Relaxed structures from a DFT study of these cases:
- solid Nb(C7H7)(C5H4Me) (C7H7 has SMILES C1=CC=C[CH-]C=C1); molecular crystal, 4 formula units per primitive cell, hypothetical packing copied from the Ta analogue
- gaseous Nb(C7H7)(C5H4Me) (C7H7 has SMILES C1=CC=C[CH-]C=C1); 4 formula units per primitive cell, hypothetical packing copied from the Ta analogue

They can include metastable forms, forms that only their symmetry keeps from distorting, and reference structures, such as a clean host or a free molecule. Many lattices were held, and may come from another functional.

The crystal (NbC13H14, net moment 4 μB), relaxed in rev-vdW-DF2 with the lattice free:
{"group": "P2_1/c", "cell": {"a": 12.315, "b": 8.072, "c": 11.398, "beta": 113.65}, "sites": [["C", "4e", 0.0914, 0.2109, 0.3194], ["C", "4e", 0.1097, 0.6808, 0.013], ["C", "4e", 0.1207, 0.0957, 0.242], ["C", "4e", 0.1689, 0.2049, 0.9316], ["C", "4e", 0.1735, 0.5837, 0.1244], ["C", "4e", 0.1942, 0.7303, 0.4809], ["C", "4e", 0.2347, 0.0374, 0.2567], ["C", "4e", 0.2948, 0.2134, 0.9937], ["C", "4e", 0.2974, 0.6131, 0.1627], ["C", "4e", 0.3097, 0.728, 0.0732], ["C", "4e", 0.3475, 0.0803, 0.353], ["C", "4e", 0.3743, 0.1909, 0.4587], ["C", "4e", 0.3949, 0.5448, 0.2799], ["H", "4e", 0.0033, 0.7257, 0.2034], ["H", "4e", 0.0136, 0.686, 0.9619], ["H", "4e", 0.0454, 0.0326, 0.1682], ["H", "4e", 0.1258, 0.1361, 0.9839], ["H", "4e", 0.1351, 0.5013, 0.1736], ["H", "4e", 0.175, 0.6442, 0.4014], ["H", "4e", 0.2348, 0.5636, 0.6929], ["H", "4e", 0.3338, 0.1506, 0.0864], ["H", "4e", 0.3815, 0.0874, 0.7936], ["H", "4e", 0.3936, 0.7227, 0.5771], ["H", "4e", 0.398, 0.6101, 0.3664], ["H", "4e", 0.4225, 0.0077, 0.3527], ["H", "4e", 0.4669, 0.1915, 0.5274], ["H", "4e", 0.4818, 0.5602, 0.275], ["Nb", "4e", 0.2234, 0.0188, 0.4538]]}

A free molecule (13 C, 14 H and 1 Nb atoms, net moment 1 μB), relaxed in rev-vdW-DF2:
28
pbc="F F F"
H -1.641 1.255 2.552
H -3.099 1.901 1.768
H -1.505 2.577 1.368
H 1.653 -3.01 -0.072
H 1.87 -2.026 -2.213
H 1.472 -1.94 2.031
H 1.967 0.268 -2.781
H 1.471 0.377 2.513
H 1.862 2.148 -1.347
H 1.643 2.196 1.01
H -1.911 -2.429 -0.894
H -1.703 -0.418 -2.695
H -2.056 -1.322 1.573
H -1.725 1.922 -1.334
C -2.039 1.645 1.604
C 1.8 -1.927 -0.08
C 1.931 -1.335 -1.369
C 1.691 -1.283 1.185
C 1.989 0.046 -1.71
C 1.692 0.112 1.475
C 1.925 1.177 -0.848
C 1.796 1.206 0.571
C -1.882 -1.365 -0.667
C -1.773 -0.307 -1.615
C -1.957 -0.781 0.632
C -1.783 0.926 -0.897
C -1.901 0.641 0.499
Nb 0.212 -0.254 -0.259

A free molecule (13 C, 14 H and 1 Nb atoms, net moment 1 μB), relaxed in rev-vdW-DF2:
28
pbc="F F F"
H -1.69 -3.229 1.746
H -2.502 -1.757 1.167
H -1.329 -1.661 2.502
H 2.48 2.054 -1.437
H 0.615 1.851 -2.879
H 2.53 2.006 0.928
H -1.663 1.546 -2.311
H 0.726 1.739 2.436
H -2.637 1.375 -0.161
H -1.574 1.456 1.951
H 2.754 -1.597 -0.467
H 0.974 -1.776 -2.5
H 1.377 -1.762 1.858
H -1.494 -2.048 -1.421
C -1.548 -2.154 1.544
C 1.503 2.046 -0.946
C 0.381 1.923 -1.813
C 1.533 2.018 0.478
C -0.989 1.741 -1.472
C 0.448 1.856 1.385
C -1.576 1.638 -0.178
C -0.936 1.687 1.093
C 1.676 -1.706 -0.368
C 0.739 -1.8 -1.438
C 0.949 -1.792 0.857
C -0.562 -1.942 -0.868
C -0.44 -1.942 0.555
Nb 0.255 0.23 -0.243

A free molecule (13 C, 14 H and 1 Nb atoms, net moment 1 μB), relaxed in rev-vdW-DF2:
28
pbc="F F F"
H 1.099 -1.69 2.598
H 2.806 -1.94 2.17
H 1.526 -2.654 1.163
H -1.742 2.659 -1.531
H -1.16 1.002 -3.118
H -2.237 2.392 0.767
H -0.931 -1.332 -2.796
H -2.272 0.403 2.048
H -1.23 -2.585 -0.811
H -1.822 -1.813 1.345
H 1.574 2.788 0.316
H 2.263 1.329 -1.859
H 1.249 1.079 2.391
H 2.363 -1.272 -1.117
C 1.799 -1.766 1.753
C -1.818 1.625 -1.183
C -1.468 0.628 -2.137
C -2.118 1.465 0.2
C -1.332 -0.776 -1.945
C -2.138 0.268 0.971
C -1.513 -1.53 -0.75
C -1.868 -1.065 0.548
C 1.692 1.706 0.279
C 2.054 0.939 -0.865
C 1.52 0.805 1.372
C 2.105 -0.432 -0.474
C 1.779 -0.523 0.914
Nb -0.177 0.288 -0.249
